Relaxed surfaces of TcTi2O6 (P42/mnm)

Miller indices refer to the conventional cell with roughly a = 4.6 Å, c = 8.9 Å. A slab's termination, or an adsorbate's site, needn't be the most stable one. Unless it was free, the lattice is the bulk crystal's, which may come from another functional.

A (110) slab with CO added as an adsorbate (1 C, 73 O, 12 Tc and 24 Ti atoms, net moment 2 μB), relaxed in r2SCAN+U with the first 36 atoms held:
110
Lattice="9.01 0 0 0 13.063 0 0 0 23.8052" pbc="T T F"
O 7.539 3.26 6.15
O 1.475 9.794 6.144
O 1.465 3.262 6.155
O 4.502 3.261 6.179
O 4.511 9.792 6.179
O 7.549 9.791 6.16
O 2.911 1.249 7.185
O 6.098 1.249 7.188
O 9.009 1.213 7.207
Tc 9.002 3.262 7.22
O 2.912 5.273 7.184
O 6.099 5.272 7.186
O 9.008 5.31 7.205
Tc 4.506 6.523 7.175
O 0.004 7.744 7.208
O 2.912 7.781 7.188
O 6.099 7.78 7.184
Tc 0.021 9.794 7.221
O 0.003 11.842 7.206
O 2.912 11.803 7.187
O 6.1 11.805 7.183
Tc 4.505 13.055 7.175
Ti 3.022 3.259 7.27
Ti 5.97 3.262 7.265
Ti 3.049 9.791 7.264
Ti 5.998 9.793 7.27
Ti 1.505 6.526 7.537
Ti 7.506 6.53 7.536
Ti 1.505 13.058 7.537
Ti 7.506 13.061 7.536
O 4.505 3.263 8.643
O 4.503 9.794 8.643
O 1.461 3.264 8.676
O 7.559 3.264 8.676
O 1.444 9.795 8.675
O 7.542 9.795 8.678
O 1.533 6.522 9.356
O 4.505 6.527 9.44
O 7.475 6.525 9.355
O 1.515 13.056 9.356
O 4.504 13.059 9.396
O 7.493 13.054 9.355
O -0.001 1.976 10.645
O 2.969 1.957 10.645
O 6.039 1.957 10.642
Ti 1.497 3.262 10.649
Tc 4.504 3.26 10.648
O 9.009 4.545 10.641
Tc 9.009 6.528 10.629
O 9.007 8.509 10.638
Tc 4.503 9.795 10.647
Ti 7.509 9.794 10.644
O 2.968 11.096 10.644
O 6.037 11.097 10.648
O 9.006 11.077 10.648
Ti 3.113 13.06 10.65
Ti 5.896 13.06 10.65
Ti 7.512 3.261 10.652
O 2.972 4.565 10.662
O 6.036 4.565 10.658
Ti 3.108 6.529 10.678
Ti 5.9 6.528 10.68
O 2.97 8.488 10.654
O 6.035 8.488 10.659
Ti 1.495 9.796 10.659
Tc 9.009 13.059 10.652
O 7.493 0 11.945
O 1.502 6.53 11.924
O 7.506 6.529 11.924
O 1.515 13.061 11.945
O 4.504 13.059 11.904
O 4.504 6.525 11.969
O 4.506 3.246 12.649
O 1.446 3.254 12.618
O 7.55 3.253 12.618
O 1.455 9.798 12.616
O 4.505 9.802 12.649
O 7.558 9.798 12.619
Ti 1.5 6.529 13.745
Ti 7.509 6.53 13.746
Ti 1.506 13.058 13.766
Ti 7.504 13.061 13.766
Ti 3.042 3.262 14.026
Ti 5.99 3.265 14.019
Ti 3.024 9.785 14.024
Ti 5.971 9.786 14.022
O 0.003 1.213 14.097
O 2.914 1.248 14.116
O 6.096 1.248 14.118
Tc 0.01 3.263 14.078
O 0.002 5.309 14.085
O 2.896 5.272 14.051
O 6.117 5.271 14.051
Tc 4.505 6.52 14.132
O 9.008 7.749 14.079
O 2.896 7.781 14.056
O 6.11 7.78 14.056
Tc 8.999 9.794 14.077
O 2.912 11.802 14.112
O 6.099 11.801 14.112
O 9.008 11.842 14.098
Tc 4.506 13.052 14.124
O 1.476 3.271 15.147
O 4.507 3.291 15.113
O 7.542 3.267 15.139
O 1.467 9.789 15.138
O 4.502 9.765 15.114
O 7.536 9.786 15.147
C 4.501 6.511 16.062
O 4.495 6.5 17.202

A (110) slab with H2O added as an adsorbate (2 H, 73 O, 12 Tc and 24 Ti atoms), relaxed in r2SCAN+U with the first 36 atoms held:
111
Lattice="9.01 0 0 0 13.063 0 0 0 23.8052" pbc="T T F"
O 7.539 3.26 6.15
O 1.475 9.794 6.144
O 1.465 3.262 6.155
O 4.502 3.261 6.179
O 4.511 9.792 6.179
O 7.549 9.791 6.16
O 2.911 1.249 7.185
O 6.098 1.249 7.188
O 9.009 1.213 7.207
Tc 9.002 3.262 7.22
O 2.912 5.273 7.184
O 6.099 5.272 7.186
O 9.008 5.31 7.205
Tc 4.506 6.523 7.175
O 0.004 7.744 7.208
O 2.912 7.781 7.188
O 6.099 7.78 7.184
Tc 0.021 9.794 7.221
O 0.003 11.842 7.206
O 2.912 11.803 7.187
O 6.1 11.805 7.183
Tc 4.505 13.055 7.175
Ti 3.022 3.259 7.27
Ti 5.97 3.262 7.265
Ti 3.049 9.791 7.264
Ti 5.998 9.793 7.27
Ti 1.505 6.526 7.537
Ti 7.506 6.53 7.536
Ti 1.505 13.058 7.537
Ti 7.506 13.061 7.536
O 4.505 3.263 8.643
O 4.503 9.794 8.643
O 1.461 3.264 8.676
O 7.559 3.264 8.676
O 1.444 9.795 8.675
O 7.542 9.795 8.678
O 1.53 0.001 9.357
O 7.481 0.001 9.355
O 1.512 6.521 9.356
O 4.505 6.535 9.394
O 7.498 6.521 9.355
O 4.504 13.058 9.433
Ti 1.51 3.265 10.615
Ti 7.502 3.266 10.613
O 2.968 4.571 10.637
O 6.045 4.571 10.635
Ti 3.114 6.529 10.649
Ti 5.896 6.533 10.649
O 2.965 8.493 10.644
O 6.035 8.492 10.641
O 9.002 8.508 10.646
Tc 4.501 9.794 10.647
Ti 7.508 9.794 10.646
O 9.002 11.079 10.639
Tc 0 13.059 10.641
Ti 3.105 0.001 10.669
O 0.002 1.986 10.67
O 2.973 1.954 10.656
O 6.041 1.955 10.655
Tc 4.507 3.271 10.699
O 0.002 4.539 10.674
Tc 0 6.529 10.659
Ti 1.493 9.793 10.66
O 2.968 11.098 10.657
O 6.032 11.1 10.652
Ti 5.906 13.061 10.666
O 1.52 6.535 11.946
O 4.506 6.527 11.901
O 7.491 6.536 11.948
O 7.503 13.047 11.927
O 1.508 13.052 11.926
O 4.508 13.054 11.959
O 1.558 3.276 12.622
O 7.463 3.277 12.621
O 1.426 9.786 12.613
O 4.51 9.774 12.649
O 7.533 9.789 12.622
O 4.509 3.309 12.669
Ti 7.51 0.003 13.751
Ti 1.513 6.532 13.77
Ti 7.511 6.532 13.772
Ti 1.513 13.058 13.751
O 0.005 1.222 14.018
O 2.924 1.24 14.024
O 6.099 1.243 14.02
Tc 0.005 3.264 13.983
Ti 2.903 3.267 14.009
Ti 6.119 3.268 14.005
Ti 3.079 9.797 14.038
Ti 6.024 9.795 14.004
O 2.925 11.795 14.021
O 6.094 11.804 14.049
O 0.006 5.305 14.05
O 2.925 5.288 14.14
O 6.099 5.289 14.138
Tc 4.511 6.534 14.125
O 0.011 7.746 14.113
O 2.918 7.794 14.106
O 6.105 7.792 14.114
Tc 0.035 9.8 14.086
O 0.011 11.844 14.096
Tc 4.509 13.061 14.081
O 4.522 9.827 15.121
O 7.551 9.811 15.138
O 1.532 3.24 15.174
O 4.512 3.184 15.235
O 7.489 3.241 15.175
O 1.49 9.813 15.156
H 4.515 2.533 15.949
O 4.484 0.08 15.992
H 4.661 12.288 16.406

A (110) slab with H2O added as an adsorbate (2 H, 73 O, 12 Tc and 24 Ti atoms), relaxed in r2SCAN+U with the first 36 atoms held:
111
Lattice="9.01 0 0 0 13.063 0 0 0 23.8052" pbc="T T F"
O 7.539 3.26 6.15
O 1.475 9.794 6.144
O 1.465 3.262 6.155
O 4.502 3.261 6.179
O 4.511 9.792 6.179
O 7.549 9.791 6.16
O 2.911 1.249 7.185
O 6.098 1.249 7.188
O 9.009 1.213 7.207
Tc 9.002 3.262 7.22
O 2.912 5.273 7.184
O 6.099 5.272 7.186
O 9.008 5.31 7.205
Tc 4.506 6.523 7.175
O 0.004 7.744 7.208
O 2.912 7.781 7.188
O 6.099 7.78 7.184
Tc 0.021 9.794 7.221
O 0.003 11.842 7.206
O 2.912 11.803 7.187
O 6.1 11.805 7.183
Tc 4.505 13.055 7.175
Ti 3.022 3.259 7.27
Ti 5.97 3.262 7.265
Ti 3.049 9.791 7.264
Ti 5.998 9.793 7.27
Ti 1.505 6.526 7.537
Ti 7.506 6.53 7.536
Ti 1.505 13.058 7.537
Ti 7.506 13.061 7.536
O 4.505 3.263 8.643
O 4.503 9.794 8.643
O 1.461 3.264 8.676
O 7.559 3.264 8.676
O 1.444 9.795 8.675
O 7.542 9.795 8.678
O 1.508 6.512 9.352
O 4.528 6.516 9.397
O 7.487 6.515 9.358
O 1.516 13.049 9.357
O 4.502 13.048 9.399
O 7.491 13.048 9.356
O 6.036 1.949 10.636
O 0.002 1.969 10.634
O 2.966 1.95 10.637
Ti 1.497 3.259 10.634
Tc 4.501 3.251 10.647
Ti 7.511 3.251 10.641
Ti 3.124 6.527 10.608
O 2.971 8.489 10.625
O 9.006 8.507 10.643
Tc 4.504 9.79 10.648
Ti 7.513 9.787 10.64
O 9.007 4.535 10.671
O 2.969 4.555 10.656
O 6.04 4.55 10.676
Ti 5.92 6.522 10.697
Tc 8.993 6.524 10.666
O 6.038 8.49 10.656
Ti 1.497 9.786 10.655
O 0 11.073 10.655
O 2.966 11.092 10.653
O 6.038 11.093 10.661
Ti 3.111 13.054 10.653
Ti 5.894 13.052 10.651
Tc 9.009 13.054 10.65
O 4.502 -0.001 11.908
O 7.491 0.001 11.947
O 4.49 6.533 11.896
O 1.525 6.551 11.917
O 7.502 6.542 11.973
O 1.511 13.061 11.952
O 1.452 3.218 12.627
O 7.56 3.192 12.622
O 1.467 9.774 12.625
O 7.573 9.787 12.627
O 4.487 3.211 12.651
O 4.495 9.784 12.655
Ti 1.492 6.52 13.724
Ti 1.496 13.046 13.771
Ti 7.499 13.049 13.765
Ti 7.477 6.517 13.865
Ti 3.007 3.246 14.034
Ti 5.95 3.241 13.999
O 6.043 5.231 13.966
O 0.037 5.275 13.979
Ti 2.996 9.772 14.026
Ti 5.94 9.783 14.034
O 2.902 1.233 14.136
O 6.097 1.24 14.147
O 8.996 1.199 14.122
Tc 9.004 3.251 14.054
O 2.893 5.253 14.087
Tc 4.48 6.505 14.089
O 9.008 7.726 14.115
O 2.903 7.77 14.124
O 6.064 7.774 14.077
Tc 8.974 9.78 14.081
O 2.905 11.795 14.109
O 6.089 11.792 14.108
O 8.995 11.828 14.097
Tc 4.497 13.044 14.131
O 4.499 3.262 15.111
O 1.449 9.792 15.142
O 4.49 9.787 15.123
O 1.453 3.244 15.151
O 7.53 3.375 15.159
O 7.521 9.767 15.163
H 7.469 5.063 15.992
O 7.422 6.043 16.039
H 8.166 6.338 16.574

A (110) slab with H2O added as an adsorbate (2 H, 73 O, 12 Tc and 24 Ti atoms), relaxed in r2SCAN+U with the first 36 atoms held:
111
Lattice="9.01 0 0 0 13.063 0 0 0 23.8052" pbc="T T F"
O 7.539 3.26 6.15
O 1.475 9.794 6.144
O 1.465 3.262 6.155
O 4.502 3.261 6.179
O 4.511 9.792 6.179
O 7.549 9.791 6.16
O 2.911 1.249 7.185
O 6.098 1.249 7.188
O 9.009 1.213 7.207
Tc 9.002 3.262 7.22
O 2.912 5.273 7.184
O 6.099 5.272 7.186
O 9.008 5.31 7.205
Tc 4.506 6.523 7.175
O 0.004 7.744 7.208
O 2.912 7.781 7.188
O 6.099 7.78 7.184
Tc 0.021 9.794 7.221
O 0.003 11.842 7.206
O 2.912 11.803 7.187
O 6.1 11.805 7.183
Tc 4.505 13.055 7.175
Ti 3.022 3.259 7.27
Ti 5.97 3.262 7.265
Ti 3.049 9.791 7.264
Ti 5.998 9.793 7.27
Ti 1.505 6.526 7.537
Ti 7.506 6.53 7.536
Ti 1.505 13.058 7.537
Ti 7.506 13.061 7.536
O 4.505 3.263 8.643
O 4.503 9.794 8.643
O 1.461 3.264 8.676
O 7.559 3.264 8.676
O 1.444 9.795 8.675
O 7.542 9.795 8.678
O 1.53 0 9.356
O 7.481 0 9.355
O 1.512 6.519 9.355
O 4.505 6.533 9.393
O 7.498 6.519 9.355
O 4.505 13.057 9.432
Ti 1.509 3.265 10.612
Ti 7.503 3.266 10.614
O 2.968 4.57 10.639
O 6.045 4.569 10.637
Ti 3.114 6.528 10.649
Ti 5.897 6.532 10.649
O 2.965 8.492 10.642
O 6.036 8.49 10.64
O 9.002 8.507 10.643
Tc 4.501 9.792 10.647
Ti 7.509 9.793 10.645
O 9.002 11.078 10.639
Tc 0.001 13.059 10.642
Ti 3.105 0 10.669
O 0.002 1.986 10.668
O 2.972 1.954 10.656
O 6.041 1.954 10.655
Tc 4.507 3.27 10.699
O 0.002 4.538 10.674
Tc 0 6.529 10.659
Ti 1.494 9.792 10.66
O 2.968 11.097 10.657
O 6.032 11.099 10.654
Ti 5.906 13.061 10.667
O 1.52 6.537 11.946
O 4.506 6.527 11.901
O 7.491 6.536 11.947
O 7.503 13.05 11.927
O 1.509 13.052 11.926
O 4.507 13.056 11.958
O 1.556 3.273 12.623
O 7.463 3.274 12.622
O 1.424 9.783 12.613
O 4.508 9.768 12.648
O 7.539 9.784 12.622
O 4.509 3.303 12.671
Ti 7.509 0 13.751
Ti 1.512 6.531 13.77
Ti 7.51 6.531 13.771
Ti 1.513 13.058 13.752
O 0.005 1.221 14.02
O 2.924 1.236 14.033
O 6.098 1.237 14.028
Tc 0.005 3.263 13.986
Ti 2.9 3.264 14.005
Ti 6.12 3.265 14.005
Ti 3.074 9.794 14.037
Ti 6.021 9.793 14.001
O 2.925 11.791 14.018
O 6.096 11.797 14.032
O 0.005 5.304 14.051
O 2.923 5.286 14.133
O 6.099 5.286 14.133
Tc 4.511 6.53 14.125
O 0.009 7.745 14.113
O 2.919 7.792 14.109
O 6.103 7.789 14.116
Tc 0.031 9.798 14.086
O 0.01 11.842 14.096
Tc 4.51 13.053 14.084
O 4.522 9.831 15.12
O 7.551 9.81 15.137
O 1.532 3.241 15.177
O 4.511 3.195 15.23
O 7.488 3.239 15.176
O 1.489 9.81 15.154
O 4.502 0.038 15.995
H 4.511 2.585 15.978
H 4.587 12.22 16.383

A (110) slab (72 O, 12 Tc and 24 Ti atoms), relaxed in r2SCAN+U with the first 36 atoms held:
108
Lattice="9.01 0 0 0 13.063 0 0 0 23.8052" pbc="T T F"
O 7.539 3.26 6.15
O 1.475 9.794 6.144
O 1.465 3.262 6.155
O 4.502 3.261 6.179
O 4.511 9.792 6.179
O 7.549 9.791 6.16
O 2.911 1.249 7.185
O 6.098 1.249 7.188
O 9.009 1.213 7.207
Tc 9.002 3.262 7.22
O 2.912 5.273 7.184
O 6.099 5.272 7.186
O 9.008 5.31 7.205
Tc 4.506 6.523 7.175
O 0.004 7.744 7.208
O 2.912 7.781 7.188
O 6.099 7.78 7.184
Tc 0.021 9.794 7.221
O 0.003 11.842 7.206
O 2.912 11.803 7.187
O 6.1 11.805 7.183
Tc 4.505 13.055 7.175
Ti 3.022 3.259 7.27
Ti 5.97 3.262 7.265
Ti 3.049 9.791 7.264
Ti 5.998 9.793 7.27
Ti 1.505 6.526 7.537
Ti 7.506 6.53 7.536
Ti 1.505 13.058 7.537
Ti 7.506 13.061 7.536
O 4.505 3.263 8.643
O 4.503 9.794 8.643
O 1.461 3.264 8.676
O 7.559 3.264 8.676
O 1.444 9.795 8.675
O 7.542 9.795 8.678
O 1.517 6.523 9.357
O 4.505 6.527 9.396
O 7.494 6.524 9.356
O 1.517 13.056 9.357
O 4.505 13.059 9.396
O 7.494 13.056 9.356
O 0.002 1.977 10.649
O 2.972 1.958 10.649
O 6.041 1.958 10.648
Ti 1.5 3.262 10.648
Tc 4.507 3.262 10.65
O 6.04 4.564 10.65
Tc 0 6.527 10.65
Ti 3.115 6.527 10.648
O 2.966 8.49 10.649
O 6.035 8.488 10.647
O 9.003 8.508 10.647
Ti 7.508 9.794 10.643
O 6.034 11.097 10.65
Ti 5.897 13.059 10.65
Ti 7.513 3.263 10.65
O 0.001 4.545 10.651
O 2.972 4.564 10.652
Ti 5.897 6.531 10.651
Ti 1.494 9.793 10.655
Tc 4.501 9.794 10.65
O 2.966 11.095 10.652
O 9.003 11.077 10.65
Tc 0 13.059 10.65
Ti 3.115 13.061 10.65
O 1.517 6.531 11.943
O 4.506 6.526 11.903
O 7.495 6.531 11.944
O 1.517 13.061 11.943
O 4.506 13.059 11.903
O 7.495 13.061 11.945
O 1.459 3.26 12.622
O 7.554 3.26 12.622
O 1.433 9.791 12.619
O 7.533 9.792 12.627
O 4.509 3.26 12.654
O 4.506 9.789 12.656
Ti 1.512 6.528 13.761
Ti 7.512 6.529 13.763
Ti 1.512 13.059 13.762
Ti 7.511 13.061 13.764
Ti 3.039 3.26 14.032
Ti 5.989 3.261 14.028
Ti 3.072 9.79 14.047
Ti 6.021 9.792 14.016
O 0.006 1.214 14.09
O 2.919 1.248 14.115
O 6.103 1.247 14.115
Tc 0.009 3.263 14.08
O 0.006 5.311 14.093
O 2.918 5.271 14.109
O 6.105 5.272 14.109
Tc 4.511 6.522 14.123
O 0.01 7.745 14.093
O 2.919 7.781 14.111
O 6.104 7.777 14.117
Tc 0.031 9.795 14.082
O 0.01 11.843 14.095
O 2.917 11.801 14.106
O 6.107 11.804 14.114
Tc 4.511 13.052 14.127
O 1.476 3.266 15.148
O 4.512 3.261 15.117
O 7.548 3.264 15.146
O 4.522 9.794 15.121
O 7.557 9.792 15.141
O 1.485 9.795 15.158
